Relaxed structures from a DFT study of Al on Ga's site at the antiphase boundary on (110) in GaP (F-43m); after sliding sideways from the ideal structure

They can include metastable forms, forms that only their symmetry keeps from distorting, and reference structures, such as a clean host or a free molecule. Many lattices were held, and may come from another functional. Learned potentials proposed many of the starting structures, and made any amorphous part.

The perfect crystal (GaP), relaxed in r2SCAN with the lattice free:
{"group": "F-43m", "cell": {"a": 5.466}, "sites": [["Ga", "4a", 0, 0, 0], ["P", "4d", 0.25, 0.25, 0.75]]}

A periodic cell with the fault and no guest (GaP), relaxed in r2SCAN:
{"group": "Pmma", "cell": {"a": 34.819, "b": 3.865, "c": 5.466}, "sites": [["Ga", "2e", 0.25, 0, 0.337], ["Ga", "4i", 0.0265, 0, 0.3587], ["Ga", "4i", 0.1395, 0, 0.3369], ["Ga", "4j", 0.0828, 0.5, 0.8338], ["Ga", "4j", 0.1942, 0.5, 0.8369], ["P", "2f", 0.25, 0.5, 0.0868], ["P", "4i", 0.0843, 0, 0.5851], ["P", "4i", 0.1947, 0, 0.587], ["P", "4j", 0.0276, 0.5, 0.0992], ["P", "4j", 0.1384, 0.5, 0.0869]]}

A periodic cell with the fault and a point defect at one site (1 Al, 107 Ga and 108 P atoms), relaxed in r2SCAN:
216
Lattice="0 10.9329 0 -11.5961 0 0 0 0 34.8195" pbc="T T T"
P -7.73 4.308 0.941
P -3.865 4.307 0.94
P 0 4.308 0.942
P -7.731 9.774 0.941
P -3.865 9.775 0.94
P 0 9.773 0.937
Ga -9.663 2.942 0.957
Ga -5.798 2.942 0.959
Ga -1.932 2.942 0.958
Ga -9.663 8.408 0.959
Ga -5.798 8.409 0.958
Ga -1.933 8.408 0.959
Ga -7.731 0.208 2.864
Ga -3.866 0.208 2.863
Ga 0 0.209 2.856
P -9.663 1.576 2.902
P -5.799 1.575 2.903
P -1.933 1.575 2.902
Ga -7.73 5.677 2.862
Ga -3.867 5.676 2.863
Ga 0 5.676 2.864
P -9.663 7.042 2.905
P -5.798 7.043 2.902
P -1.933 7.042 2.904
Ga -9.659 2.965 4.834
Ga -5.799 2.957 4.84
Ga -1.938 2.965 4.834
P -7.728 4.322 4.785
P -3.869 4.321 4.785
P 0 4.319 4.786
Ga -9.662 8.422 4.844
Ga -5.798 8.422 4.841
Ga -1.936 8.42 4.844
P -7.731 9.783 4.786
P -3.866 9.784 4.786
P -0.001 9.784 4.778
Al -0.002 0.131 6.748
Ga -7.728 0.083 6.801
Ga -3.871 0.083 6.801
P -9.654 1.516 6.757
P -5.799 1.505 6.761
P -1.945 1.516 6.757
Ga -7.733 5.554 6.801
Ga -3.866 5.554 6.801
Ga -0.001 5.554 6.8
P -9.664 6.972 6.764
P -5.799 6.972 6.762
P -1.934 6.971 6.765
Ga -7.732 4.011 8.649
Ga -3.867 4.01 8.648
Ga -0.001 4.012 8.649
Ga -7.736 9.472 8.649
Ga -3.862 9.472 8.649
Ga -0.002 9.485 8.626
P -9.665 2.594 8.689
P -5.8 2.592 8.686
P -1.933 2.593 8.689
P -9.668 8.056 8.691
P -5.799 8.059 8.686
P -1.931 8.055 8.691
Ga -9.669 1.135 10.607
Ga -5.799 1.139 10.605
Ga -1.929 1.135 10.607
Ga -9.663 6.605 10.606
Ga -5.798 6.606 10.606
Ga -1.935 6.604 10.606
P -7.73 5.246 10.661
P -3.867 5.245 10.66
P -0.001 5.247 10.66
P -7.733 10.714 10.658
P -3.866 10.714 10.658
P -0.001 10.705 10.656
P -9.664 2.523 12.541
P -5.799 2.522 12.542
P -1.933 2.523 12.541
P -9.665 7.99 12.541
P -5.799 7.991 12.541
P -1.934 7.989 12.542
Ga -7.731 3.888 12.581
Ga -3.867 3.888 12.582
Ga -0.001 3.889 12.581
Ga -7.732 9.356 12.58
Ga -3.866 9.357 12.58
Ga -0.001 9.356 12.581
Ga -9.665 1.156 14.486
Ga -5.799 1.156 14.486
Ga -1.933 1.157 14.486
P -7.732 5.258 14.503
P -3.867 5.258 14.503
P -0.001 5.258 14.503
Ga -9.664 6.624 14.485
Ga -5.799 6.624 14.486
Ga -1.934 6.623 14.486
P -7.732 10.724 14.503
P -3.866 10.724 14.503
P -0.001 10.724 14.504
P -9.664 2.523 16.427
P -5.799 2.523 16.428
P -1.933 2.523 16.427
Ga -7.731 3.89 16.427
Ga -3.866 3.89 16.427
Ga 0 3.89 16.426
P -9.664 7.989 16.428
P -5.799 7.989 16.427
P -1.933 7.989 16.428
Ga -7.732 9.356 16.427
Ga -3.866 9.356 16.427
Ga -0.001 9.357 16.428
Ga -9.664 1.157 18.369
Ga -5.798 1.157 18.369
Ga -1.933 1.157 18.368
P -7.731 5.258 18.351
P -3.866 5.258 18.351
P 0 5.257 18.351
Ga -9.664 6.623 18.369
Ga -5.798 6.623 18.369
Ga -1.933 6.623 18.369
P -7.731 10.724 18.351
P -3.866 10.724 18.351
P 0 10.724 18.352
P -9.663 2.523 20.314
P -5.798 2.523 20.314
P -1.933 2.523 20.314
Ga -7.731 3.889 20.274
Ga -3.865 3.889 20.274
Ga 0 3.889 20.274
P -9.664 7.989 20.314
P -5.798 7.99 20.314
P -1.933 7.989 20.314
Ga -7.731 9.356 20.273
Ga -3.865 9.356 20.273
Ga 0 9.356 20.274
Ga -9.663 1.139 22.249
Ga -5.798 1.14 22.249
Ga -1.932 1.14 22.249
P -7.731 5.247 22.196
P -3.865 5.247 22.196
P 0 5.247 22.196
Ga -9.663 6.606 22.249
Ga -5.798 6.606 22.249
Ga -1.932 6.606 22.249
P -7.731 10.713 22.195
P -3.865 10.713 22.195
P 0 10.713 22.196
P -9.663 2.592 24.168
P -5.798 2.592 24.168
P -1.932 2.592 24.168
Ga -7.73 4.01 24.207
Ga -3.865 4.01 24.207
Ga 0 4.01 24.207
P -9.663 8.058 24.168
P -5.798 8.058 24.168
P -1.932 8.058 24.168
Ga -7.73 9.476 24.207
Ga -3.865 9.476 24.207
Ga 0 9.476 24.207
Ga -7.73 0.088 26.053
Ga -3.865 0.088 26.053
Ga 0 0.088 26.053
P -9.663 1.506 26.093
P -5.798 1.506 26.093
P -1.932 1.506 26.093
Ga -7.73 5.554 26.053
Ga -3.865 5.554 26.053
Ga 0 5.554 26.053
P -9.663 6.972 26.093
P -5.798 6.973 26.093
P -1.932 6.973 26.093
Ga -9.663 2.958 28.012
Ga -5.797 2.958 28.012
Ga -1.932 2.958 28.012
Ga -9.663 8.425 28.012
Ga -5.797 8.425 28.012
Ga -1.932 8.425 28.012
P -7.73 4.318 28.066
P -3.865 4.318 28.066
P 0.001 4.318 28.066
P -7.73 9.784 28.066
P -3.865 9.785 28.066
P 0.001 9.784 28.066
P -9.663 1.575 29.948
P -5.798 1.575 29.949
P -1.932 1.575 29.948
P -9.663 7.042 29.949
P -5.797 7.042 29.949
P -1.932 7.042 29.949
Ga -7.73 0.209 29.988
Ga -3.865 0.209 29.988
Ga 0.001 0.209 29.987
Ga -7.73 5.676 29.988
Ga -3.865 5.676 29.988
Ga 0.001 5.675 29.988
Ga -9.663 2.942 31.893
Ga -5.798 2.942 31.893
Ga -1.932 2.942 31.893
P -7.73 4.308 31.911
P -3.865 4.308 31.911
P 0.001 4.308 31.911
Ga -9.663 8.408 31.894
Ga -5.797 8.409 31.893
Ga -1.932 8.408 31.894
P -7.73 9.774 31.911
P -3.865 9.774 31.911
P 0.001 9.774 31.91
Ga -7.731 0.209 33.836
Ga -3.865 0.209 33.835
Ga 0 0.209 33.833
P -9.663 1.577 33.835
P -5.798 1.577 33.835
P -1.932 1.577 33.835
Ga -7.73 5.675 33.835
Ga -3.865 5.675 33.835
Ga 0 5.675 33.836
P -9.663 7.043 33.836
P -5.798 7.043 33.835
P -1.932 7.042 33.836

A periodic cell with the fault and a point defect at one site (1 Al, 107 Ga and 108 P atoms), relaxed in r2SCAN:
216
Lattice="0 10.9329 0 -11.5961 0 0 0 0 34.8195" pbc="T T T"
P -7.73 4.306 0.942
P -3.866 4.305 0.941
P 0 4.305 0.942
P -7.732 9.772 0.941
P -3.866 9.772 0.941
P -0.001 9.772 0.94
Ga -9.663 2.94 0.96
Ga -5.798 2.94 0.96
Ga -1.933 2.94 0.959
Ga -9.664 8.406 0.959
Ga -5.798 8.407 0.959
Ga -1.933 8.407 0.959
Ga -7.731 0.206 2.863
Ga -3.864 0.207 2.864
Ga 0 0.206 2.863
P -9.664 1.575 2.91
P -5.797 1.573 2.904
P -1.932 1.574 2.905
Ga -7.729 5.675 2.865
Ga -3.865 5.674 2.864
Ga -0.001 5.675 2.864
P -9.663 7.04 2.904
P -5.796 7.041 2.903
P -1.933 7.041 2.904
Al -9.662 2.957 4.839
Ga -5.797 2.957 4.84
Ga -1.933 2.959 4.841
P -11.59 4.313 4.785
P -7.734 4.314 4.785
P -3.865 4.316 4.786
Ga -9.664 8.423 4.84
Ga -5.797 8.424 4.84
Ga -1.932 8.424 4.84
P -7.731 9.782 4.786
P -3.864 9.784 4.787
P 0 9.784 4.787
Ga -7.731 0.086 6.798
Ga -3.865 0.088 6.799
Ga 0.001 0.087 6.8
P -9.663 1.511 6.76
P -5.798 1.505 6.76
P -1.932 1.506 6.759
Ga -7.729 5.554 6.798
Ga -3.865 5.553 6.798
Ga 0 5.553 6.799
P -9.663 6.971 6.76
P -5.797 6.972 6.759
P -1.932 6.971 6.76
Ga -7.731 4.011 8.646
Ga -3.866 4.01 8.645
Ga 0 4.011 8.647
Ga -7.731 9.476 8.645
Ga -3.865 9.476 8.644
Ga -0.001 9.476 8.645
P -9.664 2.593 8.688
P -5.799 2.593 8.684
P -1.933 2.592 8.685
P -9.664 8.059 8.684
P -5.798 8.058 8.684
P -1.933 8.058 8.684
Ga -9.664 1.142 10.605
Ga -5.799 1.141 10.603
Ga -1.934 1.141 10.604
Ga -9.665 6.607 10.604
Ga -5.799 6.607 10.604
Ga -1.934 6.607 10.605
P -7.731 5.249 10.658
P -3.866 5.247 10.657
P -0.002 5.248 10.658
P -7.732 10.714 10.656
P -3.867 10.714 10.656
P -0.001 10.715 10.657
P -9.665 2.525 12.541
P -5.8 2.525 12.539
P -1.934 2.525 12.54
P -9.665 7.992 12.539
P -5.799 7.992 12.54
P -1.934 7.992 12.54
Ga -7.732 3.892 12.58
Ga -3.867 3.891 12.58
Ga -0.002 3.891 12.58
Ga -7.732 9.358 12.579
Ga -3.867 9.358 12.58
Ga -0.002 9.358 12.579
Ga -9.665 1.159 14.485
Ga -5.8 1.159 14.485
Ga -1.934 1.159 14.485
P -7.732 5.26 14.502
P -3.867 5.26 14.502
P -0.002 5.26 14.502
Ga -9.665 6.626 14.485
Ga -5.8 6.626 14.485
Ga -1.934 6.626 14.485
P -7.732 10.726 14.502
P -3.867 10.726 14.502
P -0.001 10.726 14.502
P -9.665 2.525 16.427
P -5.8 2.525 16.427
P -1.934 2.525 16.427
Ga -7.733 3.893 16.427
Ga -3.867 3.892 16.426
Ga -0.002 3.892 16.427
P -9.665 7.991 16.427
P -5.8 7.991 16.427
P -1.934 7.991 16.427
Ga -7.732 9.359 16.426
Ga -3.867 9.359 16.426
Ga -0.002 9.359 16.426
Ga -9.665 1.159 18.369
Ga -5.8 1.159 18.368
Ga -1.934 1.158 18.368
P -7.732 5.259 18.351
P -3.867 5.259 18.351
P -0.002 5.259 18.351
Ga -9.665 6.625 18.368
Ga -5.8 6.625 18.368
Ga -1.934 6.625 18.368
P -7.732 10.726 18.351
P -3.867 10.726 18.351
P -0.002 10.726 18.351
P -9.665 2.525 20.314
P -5.8 2.525 20.313
P -1.934 2.525 20.313
Ga -7.732 3.891 20.274
Ga -3.867 3.891 20.273
Ga -0.002 3.891 20.274
P -9.665 7.991 20.314
P -5.8 7.991 20.314
P -1.934 7.991 20.314
Ga -7.732 9.358 20.273
Ga -3.867 9.358 20.273
Ga -0.002 9.358 20.273
Ga -9.665 1.141 22.25
Ga -5.799 1.141 22.25
Ga -1.934 1.141 22.25
P -7.732 5.248 22.196
P -3.867 5.248 22.195
P -0.001 5.248 22.196
Ga -9.665 6.607 22.25
Ga -5.799 6.607 22.25
Ga -1.934 6.607 22.25
P -7.732 10.715 22.195
P -3.867 10.715 22.195
P -0.001 10.715 22.195
P -9.665 2.593 24.169
P -5.799 2.593 24.168
P -1.934 2.593 24.168
Ga -7.732 4.011 24.208
Ga -3.866 4.011 24.208
Ga -0.001 4.011 24.208
P -9.665 8.06 24.169
P -5.799 8.059 24.168
P -1.934 8.059 24.169
Ga -7.732 9.478 24.207
Ga -3.866 9.477 24.208
Ga -0.001 9.478 24.207
Ga -7.731 0.088 26.054
Ga -3.866 0.088 26.054
Ga -0.001 0.088 26.054
P -9.664 1.507 26.094
P -5.799 1.507 26.093
P -1.933 1.507 26.093
Ga -7.731 5.555 26.054
Ga -3.866 5.555 26.054
Ga -0.001 5.555 26.054
P -9.664 6.973 26.093
P -5.799 6.973 26.093
P -1.933 6.973 26.093
Ga -9.664 2.958 28.013
Ga -5.798 2.958 28.013
Ga -1.933 2.958 28.013
Ga -9.664 8.425 28.013
Ga -5.798 8.424 28.013
Ga -1.933 8.424 28.013
P -7.731 4.318 28.066
P -3.866 4.317 28.066
P 0 4.318 28.066
P -7.731 9.784 28.067
P -3.866 9.784 28.066
P 0 9.784 28.066
P -9.664 1.575 29.95
P -5.798 1.574 29.949
P -1.933 1.574 29.949
P -9.664 7.041 29.949
P -5.798 7.041 29.949
P -1.933 7.041 29.949
Ga -7.731 0.208 29.989
Ga -3.866 0.208 29.989
Ga 0 0.208 29.989
Ga -7.731 5.675 29.989
Ga -3.866 5.674 29.989
Ga 0 5.675 29.989
Ga -9.664 2.941 31.895
Ga -5.799 2.941 31.895
Ga -1.933 2.941 31.894
P -7.731 4.307 31.911
P -3.866 4.307 31.911
P 0 4.306 31.911
Ga -9.664 8.407 31.895
Ga -5.799 8.407 31.895
Ga -1.933 8.407 31.894
P -7.731 9.773 31.912
P -3.866 9.773 31.912
P -0.001 9.773 31.912
Ga -7.732 0.207 33.837
Ga -3.866 0.207 33.837
Ga -0.001 0.207 33.836
P -9.664 1.575 33.837
P -5.799 1.575 33.836
P -1.933 1.575 33.836
Ga -7.732 5.673 33.837
Ga -3.866 5.673 33.837
Ga -0.001 5.673 33.837
P -9.664 7.041 33.837
P -5.799 7.041 33.836
P -1.933 7.041 33.836

A periodic cell with the fault and a point defect at one site (1 Al, 107 Ga and 108 P atoms), relaxed in r2SCAN:
216
Lattice="0 10.9329 0 -11.5961 0 0 0 0 34.8195" pbc="T T T"
P -7.729 4.307 0.941
P -3.865 4.307 0.941
P 0.001 4.307 0.942
P -7.73 9.774 0.942
P -3.865 9.774 0.942
P 0 9.778 0.948
Ga -9.661 2.942 0.959
Ga -5.798 2.94 0.959
Ga -1.933 2.942 0.958
Ga -9.664 8.408 0.959
Ga -5.797 8.408 0.958
Ga -1.932 8.408 0.958
Ga -7.73 0.209 2.865
Ga -3.866 0.21 2.864
Al 0.001 0.21 2.868
P -9.666 1.573 2.905
P -5.798 1.575 2.904
P -1.929 1.573 2.905
Ga -7.731 5.675 2.864
Ga -3.865 5.674 2.864
Ga 0 5.675 2.865
P -9.663 7.041 2.903
P -5.798 7.041 2.903
P -1.933 7.04 2.904
Ga -9.661 2.959 4.84
Ga -5.798 2.957 4.841
Ga -1.934 2.959 4.841
P -7.73 4.319 4.787
P -3.866 4.318 4.786
P 0.001 4.318 4.787
Ga -9.664 8.423 4.841
Ga -5.798 8.424 4.84
Ga -1.933 8.422 4.841
P -7.731 9.782 4.786
P -3.865 9.784 4.785
P -0.001 9.783 4.781
Ga -7.731 0.087 6.799
Ga -3.866 0.087 6.799
Ga 0 0.086 6.799
P -9.663 1.505 6.758
P -5.798 1.504 6.76
P -1.933 1.505 6.759
Ga -7.731 5.554 6.8
Ga -3.866 5.554 6.799
Ga 0 5.554 6.799
P -9.663 6.972 6.759
P -5.798 6.972 6.759
P -1.934 6.971 6.76
Ga -7.731 4.009 8.644
Ga -3.866 4.009 8.644
Ga 0 4.009 8.644
Ga -7.731 9.475 8.644
Ga -3.866 9.476 8.645
Ga -0.001 9.476 8.645
P -9.664 2.591 8.684
P -5.798 2.591 8.684
P -1.933 2.591 8.684
P -9.664 8.058 8.685
P -5.798 8.058 8.684
P -1.933 8.058 8.685
Ga -9.664 1.139 10.603
Ga -5.799 1.139 10.604
Ga -1.933 1.139 10.604
Ga -9.664 6.606 10.603
Ga -5.798 6.606 10.604
Ga -1.933 6.606 10.604
P -7.731 5.247 10.656
P -3.866 5.246 10.656
P -0.001 5.246 10.656
P -7.731 10.713 10.656
P -3.866 10.713 10.657
P 0 10.713 10.657
P -9.664 2.524 12.539
P -5.799 2.524 12.539
P -1.933 2.524 12.539
P -9.664 7.99 12.539
P -5.798 7.99 12.539
P -1.933 7.99 12.54
Ga -7.731 3.891 12.579
Ga -3.866 3.891 12.579
Ga 0 3.89 12.579
Ga -7.731 9.357 12.579
Ga -3.866 9.357 12.579
Ga 0 9.357 12.58
Ga -9.664 1.159 14.484
Ga -5.799 1.159 14.484
Ga -1.933 1.158 14.484
P -7.731 5.259 14.501
P -3.866 5.259 14.501
P 0 5.259 14.501
Ga -9.664 6.625 14.485
Ga -5.798 6.625 14.485
Ga -1.933 6.625 14.485
P -7.731 10.726 14.501
P -3.866 10.726 14.501
P 0 10.726 14.501
P -9.664 2.524 16.426
P -5.798 2.525 16.426
P -1.933 2.525 16.426
Ga -7.731 3.892 16.426
Ga -3.866 3.892 16.426
Ga 0 3.892 16.426
P -9.664 7.991 16.426
P -5.798 7.991 16.426
P -1.933 7.991 16.427
Ga -7.731 9.358 16.425
Ga -3.866 9.359 16.426
Ga 0 9.359 16.426
Ga -9.664 1.158 18.368
Ga -5.798 1.158 18.368
Ga -1.933 1.158 18.368
P -7.731 5.259 18.351
P -3.866 5.259 18.351
P 0 5.259 18.351
Ga -9.664 6.625 18.368
Ga -5.798 6.625 18.368
Ga -1.933 6.625 18.368
P -7.731 10.726 18.35
P -3.866 10.726 18.351
P 0 10.726 18.351
P -9.664 2.524 20.313
P -5.798 2.524 20.313
P -1.933 2.524 20.313
Ga -7.731 3.891 20.273
Ga -3.865 3.891 20.273
Ga 0 3.891 20.273
P -9.664 7.991 20.313
P -5.798 7.991 20.313
P -1.933 7.991 20.313
Ga -7.731 9.357 20.273
Ga -3.865 9.357 20.273
Ga 0 9.357 20.273
Ga -9.663 1.14 22.249
Ga -5.798 1.14 22.249
Ga -1.933 1.14 22.249
P -7.731 5.247 22.195
P -3.865 5.247 22.195
P 0 5.247 22.195
Ga -9.663 6.607 22.249
Ga -5.798 6.607 22.249
Ga -1.933 6.607 22.249
P -7.731 10.714 22.195
P -3.865 10.714 22.195
P 0 10.714 22.195
P -9.663 2.592 24.168
P -5.798 2.592 24.168
P -1.933 2.592 24.168
Ga -7.731 4.01 24.207
Ga -3.865 4.01 24.207
Ga 0 4.01 24.207
P -9.663 8.059 24.168
P -5.798 8.059 24.168
P -1.933 8.059 24.168
Ga -7.731 9.477 24.207
Ga -3.865 9.477 24.207
Ga 0 9.477 24.208
Ga -7.731 0.088 26.054
Ga -3.865 0.088 26.054
Ga 0 0.088 26.054
P -9.663 1.506 26.093
P -5.798 1.506 26.093
P -1.933 1.506 26.093
Ga -7.731 5.554 26.053
Ga -3.865 5.554 26.053
Ga 0 5.555 26.053
P -9.663 6.972 26.093
P -5.798 6.972 26.093
P -1.933 6.973 26.093
Ga -9.663 2.958 28.012
Ga -5.798 2.958 28.012
Ga -1.932 2.958 28.012
Ga -9.663 8.424 28.013
Ga -5.798 8.424 28.012
Ga -1.932 8.424 28.013
P -7.731 4.317 28.066
P -3.865 4.318 28.066
P 0 4.318 28.066
P -7.73 9.784 28.066
P -3.865 9.784 28.066
P 0 9.784 28.067
P -9.663 1.575 29.949
P -5.798 1.575 29.949
P -1.932 1.575 29.949
P -9.663 7.041 29.949
P -5.798 7.041 29.949
P -1.932 7.041 29.949
Ga -7.73 0.208 29.989
Ga -3.865 0.208 29.989
Ga 0 0.208 29.989
Ga -7.73 5.674 29.988
Ga -3.865 5.674 29.988
Ga 0 5.675 29.989
Ga -9.663 2.941 31.894
Ga -5.798 2.941 31.894
Ga -1.932 2.941 31.894
P -7.73 4.307 31.912
P -3.865 4.307 31.911
P 0.001 4.307 31.912
Ga -9.663 8.407 31.894
Ga -5.798 8.408 31.894
Ga -1.932 8.408 31.894
P -7.731 9.773 31.911
P -3.865 9.773 31.911
P 0 9.773 31.912
Ga -7.73 0.208 33.836
Ga -3.865 0.208 33.836
Ga 0.001 0.207 33.837
P -9.663 1.575 33.837
P -5.798 1.575 33.836
P -1.932 1.575 33.836
Ga -7.73 5.675 33.836
Ga -3.865 5.674 33.836
Ga 0 5.674 33.836
P -9.663 7.042 33.837
P -5.797 7.042 33.836
P -1.932 7.042 33.836

A periodic cell with the fault and a point defect at one site (1 Al, 107 Ga and 108 P atoms), relaxed in r2SCAN:
216
Lattice="0 10.9329 0 -11.5961 0 0 0 0 34.8195" pbc="T T T"
P -11.593 4.305 0.943
P -7.736 4.303 0.942
P -3.866 4.305 0.942
P -7.732 9.773 0.941
P -3.867 9.773 0.941
P -0.001 9.773 0.941
Al -9.666 2.94 0.96
Ga -5.799 2.941 0.959
Ga -1.934 2.941 0.959
Ga -9.665 8.406 0.959
Ga -5.8 8.407 0.959
Ga -1.934 8.407 0.96
Ga -7.733 0.206 2.866
Ga -3.867 0.207 2.865
Ga 0 0.207 2.865
P -9.664 1.578 2.903
P -5.8 1.573 2.905
P -1.934 1.573 2.904
Ga -7.73 5.674 2.865
Ga -3.866 5.673 2.865
Ga -0.003 5.675 2.866
P -9.664 7.04 2.904
P -5.798 7.04 2.904
P -1.935 7.041 2.905
Ga -9.664 2.957 4.844
Ga -5.799 2.957 4.841
Ga -1.934 2.956 4.841
P -7.731 4.317 4.788
P -3.866 4.316 4.788
P -0.001 4.317 4.788
Ga -9.664 8.423 4.841
Ga -5.799 8.423 4.841
Ga -1.933 8.424 4.841
P -7.731 9.783 4.787
P -3.867 9.783 4.787
P 0 9.783 4.787
Ga -7.731 0.087 6.799
Ga -3.866 0.087 6.799
Ga 0 0.087 6.799
P -9.664 1.505 6.762
P -5.798 1.505 6.76
P -1.933 1.505 6.76
Ga -7.731 5.554 6.8
Ga -3.865 5.554 6.799
Ga 0 5.554 6.8
P -9.664 6.972 6.761
P -5.798 6.972 6.761
P -1.933 6.972 6.76
Ga -7.731 4.01 8.646
Ga -3.865 4.01 8.645
Ga 0 4.01 8.646
Ga -7.731 9.476 8.646
Ga -3.865 9.476 8.645
Ga 0 9.476 8.645
P -9.663 2.592 8.686
P -5.798 2.592 8.685
P -1.933 2.592 8.685
P -9.663 8.058 8.685
P -5.798 8.059 8.685
P -1.933 8.058 8.685
Ga -9.663 1.14 10.605
Ga -5.798 1.14 10.604
Ga -1.932 1.14 10.604
Ga -9.663 6.607 10.604
Ga -5.798 6.607 10.604
Ga -1.932 6.607 10.604
P -7.73 5.247 10.658
P -3.865 5.247 10.657
P 0 5.247 10.658
P -7.73 10.714 10.658
P -3.865 10.714 10.657
P 0 10.714 10.657
P -9.663 2.524 12.54
P -5.798 2.524 12.54
P -1.932 2.524 12.54
P -9.663 7.991 12.54
P -5.798 7.991 12.54
P -1.932 7.991 12.54
Ga -7.73 3.891 12.58
Ga -3.865 3.891 12.58
Ga 0 3.891 12.58
Ga -7.73 9.357 12.58
Ga -3.865 9.357 12.58
Ga 0 9.357 12.58
Ga -9.663 1.158 14.486
Ga -5.798 1.159 14.485
Ga -1.932 1.159 14.485
P -7.73 5.26 14.502
P -3.865 5.259 14.502
P 0 5.26 14.502
Ga -9.663 6.625 14.485
Ga -5.798 6.625 14.485
Ga -1.932 6.625 14.485
P -7.73 10.726 14.502
P -3.865 10.726 14.502
P 0 10.726 14.502
P -9.663 2.525 16.427
P -5.798 2.525 16.427
P -1.932 2.525 16.427
Ga -7.73 3.893 16.427
Ga -3.865 3.892 16.427
Ga 0 3.892 16.427
P -9.663 7.991 16.427
P -5.798 7.991 16.427
P -1.932 7.991 16.427
Ga -7.73 9.359 16.427
Ga -3.865 9.359 16.427
Ga 0 9.359 16.427
Ga -9.663 1.159 18.368
Ga -5.798 1.159 18.368
Ga -1.932 1.159 18.368
P -7.73 5.26 18.351
P -3.865 5.26 18.351
P 0 5.26 18.351
Ga -9.663 6.625 18.368
Ga -5.798 6.625 18.368
Ga -1.932 6.626 18.368
P -7.73 10.726 18.351
P -3.865 10.726 18.351
P 0 10.726 18.351
P -9.664 2.525 20.313
P -5.798 2.525 20.313
P -1.933 2.525 20.313
Ga -7.731 3.892 20.273
Ga -3.866 3.892 20.273
Ga 0 3.892 20.273
P -9.664 7.992 20.313
P -5.798 7.992 20.313
P -1.933 7.992 20.313
Ga -7.731 9.358 20.274
Ga -3.866 9.358 20.274
Ga 0 9.358 20.274
Ga -9.664 1.142 22.249
Ga -5.799 1.142 22.249
Ga -1.933 1.142 22.249
P -7.731 5.249 22.195
P -3.866 5.249 22.195
P 0 5.249 22.195
Ga -9.664 6.608 22.249
Ga -5.798 6.608 22.249
Ga -1.933 6.608 22.249
P -7.731 10.715 22.195
P -3.866 10.715 22.195
P 0 10.715 22.196
P -9.664 2.594 24.167
P -5.799 2.594 24.168
P -1.933 2.593 24.168
Ga -7.732 4.012 24.207
Ga -3.866 4.012 24.208
Ga -0.001 4.012 24.207
P -9.664 8.06 24.168
P -5.799 8.06 24.168
P -1.934 8.06 24.168
Ga -7.731 9.478 24.207
Ga -3.866 9.478 24.207
Ga -0.001 9.478 24.207
Ga -7.732 0.089 26.053
Ga -3.866 0.089 26.054
Ga -0.001 0.089 26.053
P -9.664 1.508 26.093
P -5.799 1.508 26.093
P -1.933 1.507 26.093
Ga -7.731 5.556 26.054
Ga -3.866 5.556 26.054
Ga -0.001 5.556 26.053
P -9.664 6.974 26.093
P -5.799 6.974 26.093
P -1.933 6.974 26.093
Ga -9.664 2.959 28.012
Ga -5.799 2.959 28.013
Ga -1.933 2.959 28.013
Ga -9.664 8.425 28.013
Ga -5.799 8.426 28.013
Ga -1.934 8.426 28.013
P -7.732 4.319 28.066
P -3.866 4.318 28.066
P -0.001 4.319 28.066
P -7.732 9.785 28.066
P -3.866 9.786 28.066
P -0.001 9.785 28.066
P -9.664 1.576 29.947
P -5.799 1.575 29.949
P -1.934 1.575 29.95
P -9.665 7.042 29.949
P -5.799 7.041 29.948
P -1.934 7.042 29.949
Ga -7.732 0.209 29.989
Ga -3.866 0.209 29.989
Ga -0.001 0.209 29.989
Ga -7.732 5.675 29.989
Ga -3.866 5.675 29.989
Ga -0.001 5.675 29.989
Ga -9.665 2.94 31.893
Ga -5.799 2.941 31.894
Ga -1.934 2.941 31.895
P -7.732 4.306 31.911
P -3.866 4.307 31.911
P -0.001 4.307 31.911
Ga -9.664 8.408 31.895
Ga -5.799 8.407 31.894
Ga -1.934 8.407 31.894
P -7.731 9.772 31.91
P -3.867 9.773 31.911
P -0.002 9.773 31.911
Ga -7.733 0.206 33.835
Ga -3.867 0.208 33.837
Ga -0.001 0.207 33.835
P -9.664 1.578 33.84
P -5.801 1.575 33.836
P -1.934 1.574 33.836
Ga -7.731 5.674 33.836
Ga -3.867 5.673 33.837
Ga -0.003 5.674 33.837
P -9.665 7.041 33.836
P -5.799 7.041 33.836
P -1.934 7.042 33.836
